Relaxed structures from a DFT study of SiH2OH adsorbed on Mo(111)

They can include metastable forms and reference structures, such as a clean host or a free molecule. Learned potentials proposed many of the starting structures, and made any amorphous part.

A slab (H3Mo84OSi), relaxed in rev-vdW-DF2 with the first 42 atoms held:
89
Lattice="11.7814 0 0 -5.8907 10.203 0 0 0 25" pbc="T T F"
Mo 9.257 0.486 6
Mo 1.683 1.943 6
Mo 5.891 3.401 6
Mo -1.683 4.859 6
Mo 2.525 6.316 6
Mo 6.732 7.774 6
Mo -0.841 9.231 6
Mo 6.732 0.972 6.909
Mo -0.841 2.429 6.909
Mo 3.366 3.887 6.909
Mo 7.574 5.344 6.909
Mo 0 6.802 6.909
Mo 4.208 8.26 6.909
Mo -3.366 9.717 6.909
Mo 0 0 7.818
Mo 4.208 1.458 7.818
Mo 8.415 2.915 7.818
Mo 0.842 4.373 7.818
Mo 5.049 5.83 7.818
Mo -2.525 7.288 7.818
Mo 1.683 8.745 7.818
Mo 9.257 0.486 8.727
Mo 1.683 1.943 8.727
Mo 5.891 3.401 8.727
Mo -1.683 4.859 8.727
Mo 2.525 6.316 8.727
Mo 6.732 7.774 8.727
Mo -0.841 9.231 8.727
Mo 6.732 0.972 9.636
Mo -0.841 2.429 9.636
Mo 3.366 3.887 9.636
Mo 7.574 5.344 9.636
Mo 0 6.802 9.636
Mo 4.208 8.26 9.636
Mo -3.366 9.717 9.636
Mo 0 0 10.545
Mo 4.208 1.458 10.545
Mo 8.415 2.915 10.545
Mo 0.842 4.373 10.545
Mo 5.049 5.83 10.545
Mo -2.525 7.288 10.545
Mo 1.683 8.745 10.545
Mo 9.257 0.483 11.47
Mo 1.677 1.946 11.467
Mo 5.888 3.401 11.451
Mo -1.68 4.859 11.466
Mo 2.526 6.317 11.469
Mo 6.735 7.775 11.467
Mo -0.84 9.231 11.466
Mo 6.734 0.964 12.396
Mo -0.841 2.428 12.4
Mo 3.359 3.884 12.397
Mo 7.575 5.342 12.399
Mo -0.001 6.799 12.403
Mo 4.203 8.256 12.4
Mo -3.37 9.71 12.396
Mo 4.197 1.452 13.265
Mo 8.409 2.919 13.27
Mo 0.845 4.371 13.296
Mo 5.051 5.828 13.27
Mo -2.535 7.286 13.295
Mo 1.68 8.751 13.293
Mo 5.885 10.2 13.296
Mo 5.887 3.394 14.174
Mo 9.258 0.511 14.294
Mo 1.695 1.925 14.289
Mo -1.677 4.84 14.282
Mo 2.537 6.328 14.291
Mo 6.699 7.762 14.285
Mo -0.865 9.237 14.284
Mo 6.726 0.945 15.026
Mo -0.844 2.43 15.031
Mo 3.342 3.883 15.031
Mo 7.596 5.367 15.035
Mo -0.007 6.801 15.019
Mo 4.199 8.26 15.03
Mo -3.373 9.712 15.028
Mo 0.842 4.376 15.75
Mo 1.673 8.753 15.748
Mo 5.882 10.201 15.746
Mo 4.174 1.434 15.806
Mo 8.401 2.923 15.825
Mo 5.04 5.816 15.822
Mo -2.529 7.289 15.753
Si 5.956 3.495 16.639
H 7.384 3.244 17.433
H 5.503 4.856 17.432
O 5.028 2.403 17.678
H 5.585 1.806 18.217

A slab (H3Mo84OSi), relaxed in rev-vdW-DF2 with the first 42 atoms held:
89
Lattice="11.7814 0 0 -5.8907 10.203 0 0 0 25" pbc="T T F"
Mo 9.257 0.486 6
Mo 1.683 1.943 6
Mo 5.891 3.401 6
Mo -1.683 4.859 6
Mo 2.525 6.316 6
Mo 6.732 7.774 6
Mo -0.841 9.231 6
Mo 6.732 0.972 6.909
Mo -0.841 2.429 6.909
Mo 3.366 3.887 6.909
Mo 7.574 5.344 6.909
Mo 0 6.802 6.909
Mo 4.208 8.26 6.909
Mo -3.366 9.717 6.909
Mo 0 0 7.818
Mo 4.208 1.458 7.818
Mo 8.415 2.915 7.818
Mo 0.842 4.373 7.818
Mo 5.049 5.83 7.818
Mo -2.525 7.288 7.818
Mo 1.683 8.745 7.818
Mo 9.257 0.486 8.727
Mo 1.683 1.943 8.727
Mo 5.891 3.401 8.727
Mo -1.683 4.859 8.727
Mo 2.525 6.316 8.727
Mo 6.732 7.774 8.727
Mo -0.841 9.231 8.727
Mo 6.732 0.972 9.636
Mo -0.841 2.429 9.636
Mo 3.366 3.887 9.636
Mo 7.574 5.344 9.636
Mo 0 6.802 9.636
Mo 4.208 8.26 9.636
Mo -3.366 9.717 9.636
Mo 0 0 10.545
Mo 4.208 1.458 10.545
Mo 8.415 2.915 10.545
Mo 0.842 4.373 10.545
Mo 5.049 5.83 10.545
Mo -2.525 7.288 10.545
Mo 1.683 8.745 10.545
Mo 9.251 0.486 11.463
Mo 1.687 1.944 11.464
Mo 5.888 3.402 11.467
Mo -1.687 4.86 11.468
Mo 2.527 6.315 11.467
Mo 6.732 7.774 11.467
Mo -0.842 9.228 11.468
Mo -0.846 2.423 12.318
Mo 6.73 0.969 12.401
Mo 3.36 3.888 12.396
Mo 7.572 5.338 12.404
Mo 0.003 6.789 12.401
Mo 4.214 8.257 12.4
Mo -3.373 9.713 12.396
Mo 11.769 0.015 13.27
Mo 4.203 1.456 13.293
Mo 8.414 2.913 13.296
Mo 0.824 4.353 13.29
Mo 5.045 5.832 13.297
Mo -2.528 7.292 13.297
Mo 1.68 8.736 13.294
Mo 1.669 1.942 14.242
Mo 9.258 0.458 14.253
Mo 5.89 3.4 14.294
Mo -1.679 4.866 14.265
Mo 2.505 6.303 14.283
Mo 6.712 7.796 14.286
Mo -0.844 9.227 14.288
Mo 6.742 0.968 15.023
Mo -0.875 2.424 14.997
Mo 3.345 3.882 15.034
Mo 7.579 5.343 15.025
Mo 0.005 6.778 15.038
Mo 4.222 8.276 15.033
Mo -3.396 9.729 15.027
Mo 4.211 1.448 15.735
Mo 5.038 5.833 15.742
Mo -2.538 7.29 15.74
Mo 1.675 8.73 15.743
Mo 0.019 0.006 15.844
Mo 8.408 2.904 15.764
Mo 0.914 4.409 15.847
Si -0.38 2.537 17.399
H 0.797 3.613 17.649
O 0.402 1.009 17.827
H 1.373 1.062 17.939
H -1.19 2.808 18.634
